Relaxed surfaces of K2Hf3O8 (P21/m)

Miller indices refer to the conventional cell with roughly a = 9.9 Å, b = 4.1 Å, c = 9.7 Å, beta = 100.5°. A slab's termination, or an adsorbate's site, needn't be the most stable one. Unless it was free, the lattice is the bulk crystal's, which may come from another functional.

A (001) slab (12 Hf, 8 K and 32 O atoms), relaxed in r2SCAN:
52
Lattice="4.0572 0 0 0 9.8782 0 0 0 34.7138" pbc="T T F"
K 1.014 3.738 8.077
O 2.3 1.521 8.531
O 3.786 1.521 8.531
K 1.014 9.194 9.392
O 3.043 4.2 9.686
Hf 3.043 2.138 10.354
O 3.043 7.256 10.621
O 1.014 2.359 10.942
O 3.043 0.244 11.123
Hf 3.043 5.385 11.236
O 1.014 5.243 11.828
Hf 3.043 8.551 12.24
O 3.043 3.378 12.381
O 1.014 8.288 12.736
Hf 1.014 3.106 12.876
O 3.043 6.424 13.263
Hf 1.014 6.288 13.85
O 1.014 1.511 13.958
O 3.043 9.292 14.171
O 1.014 4.43 14.493
Hf 1.014 9.505 14.752
O 1.014 7.426 15.444
K 3.043 2.494 15.747
O 0.271 0.255 16.569
O 1.758 0.255 16.569
K 3.043 8.061 17.331
K 1.014 5.4 17.383
O 2.299 3.328 18.145
O 3.786 3.328 18.145
K 1.014 1.089 18.966
O 3.043 6.035 19.269
Hf 3.043 3.955 19.962
O 3.043 9.031 20.22
O 1.014 4.169 20.543
O 3.043 2.072 20.756
Hf 3.043 7.173 20.864
O 1.014 7.037 21.451
Hf 3.043 0.477 21.837
O 3.043 5.173 21.977
O 1.014 0.204 22.333
Hf 1.014 4.91 22.474
O 3.043 8.218 22.886
Hf 1.014 8.076 23.478
O 1.014 3.339 23.591
O 3.043 1.224 23.772
O 1.014 6.205 24.093
Hf 1.014 1.445 24.36
O 1.014 9.261 25.028
K 3.043 4.266 25.322
O 0.271 2.061 26.182
O 1.757 2.061 26.182
K 3.043 9.723 26.637

A (001) slab (12 Hf, 8 K and 32 O atoms), relaxed in r2SCAN with the first 27 atoms held:
52
Lattice="4.0572 0 0 0 9.8782 0 0 0 33.9935" pbc="T T F"
Hf 3.043 0.473 12.271
O 3.043 5.174 12.436
O 1.014 0.2 12.775
Hf 1.014 4.901 12.94
O 3.043 8.22 13.318
Hf 1.014 8.086 13.903
O 1.014 3.309 14.021
O 3.043 1.205 14.205
O 1.014 6.228 14.554
Hf 1.014 1.418 14.793
O 1.014 9.224 15.496
K 3.043 4.283 15.807
O 0.271 2.043 16.612
O 1.758 2.043 16.612
K 1.014 7.191 17.431
K 3.043 9.853 17.382
O 2.299 5.122 18.201
O 3.786 5.122 18.201
K 1.014 2.883 19.006
O 3.043 7.819 19.317
Hf 3.043 5.748 20.02
O 3.043 0.938 20.259
O 1.014 5.96 20.608
O 3.043 3.857 20.792
Hf 3.043 8.957 20.911
O 1.014 8.823 21.495
Hf 3.043 2.264 21.873
K 1.014 5.316 7.854
K 3.043 8.374 8.039
O 2.304 3.29 8.605
O 3.781 3.29 8.605
K 1.014 1.228 9.52
O 3.043 6.044 9.702
Hf 3.043 3.966 10.408
O 3.043 9.024 10.627
O 1.014 4.163 10.989
O 3.043 2.055 11.164
Hf 3.043 7.159 11.324
O 1.014 7.032 11.876
O 3.043 6.95 22.016
O 1.014 2.012 22.349
Hf 1.014 6.681 22.556
O 3.043 0.133 22.904
Hf 1.014 9.871 23.536
O 1.014 5.13 23.681
O 3.043 3.057 23.778
O 1.014 7.988 24.141
Hf 1.014 3.161 24.405
O 1.014 1.233 24.995
K 3.043 6.34 25.44
O 0.335 4.023 26.246
O 1.694 4.023 26.246
